Crystal record: Pd6PbSb (Cm)

Pd6PbSb was modelled from Pd6InSb (P4/mmm; itself a constructed crystal) by replacing In by Pb, then rearranging the Pb and Sb atoms into a pattern of space group Cm.

How was it computed?
r2SCAN: meta-GGA DFT (VASP), gave the structure
PBEsol: plane-wave DFT (VASP), relaxed for itself

Computing times, on virtual CPUs of a shared Intel Xeon server
Method | k-points | One run
r2SCAN (VASP) | 5×5×4 | not given
r2SCAN (GPAW) | 5×5×4 | 94 min on 8 CPUs
PBEsol (VASP) | 5×5×4 | not given
TM (VASP) | 5×5×4 | not given
One run is the wall time to compute the 24-atom cell from scratch, at fixed geometry with those k-points, plus any analysis of its bands, orbitals and charges, which differs between methods.

The density of states is a broadened average over interpolated bands, and can be 20% or more from the value at the Fermi level itself.

Where are the atoms?
The crystal is monoclinic, Cm (No. 8), with a = 11.472 Å, b = 8.093 Å, c = 9.061 Å, β = 108.5°. Its sites are Pd 4b (0.2505, 0.250, 0.996), 4b (0.0829, 0.246, 0.336), 4b (0.4165, 0.253, 0.669), 2a (0.0828, 0, 0.829), 2a (0.4157, 0, 0.162), 2a (0.7529, 0, 0.506), 2a (0.2504, 0, 0.507), 2a (0.5825, 0, 0.832), 2a (0.9157, 0, 0.164), 4b (0.1679, 0.248, 0.669), 4b (0.4973, 0.252, 0.996), 4b (0.3349, 0.254, 0.336); Pb 2a (0.1682, 0, 0.167), 2a (0.4996, 0, 0.498), 2a (0.6655, 0, 0.168); Sb 2a (0.8323, 0, 0.834), 2a (0.3347, 0, 0.834), 2a (0.9997, 0, 0.498).

What does the calculation predict?
Property | Method and value
Formation energy (eV/atom) | r2SCAN gives −0.342, PBEsol gives −0.350
Volume per atom (Å³) | r2SCAN gives 16.62, PBEsol gives 16.15
Density of states within 0.4 eV of E_F (states/eV per atom) | r2SCAN gives 0.43, PBEsol gives 0.44

It has no band gap in r2SCAN, and the states at the Fermi level are mainly Pd d.

What is known of its stability?
At 0 K, the machine-learned potential MACE-MPA-0 finds no imaginary vibration at the zone centre.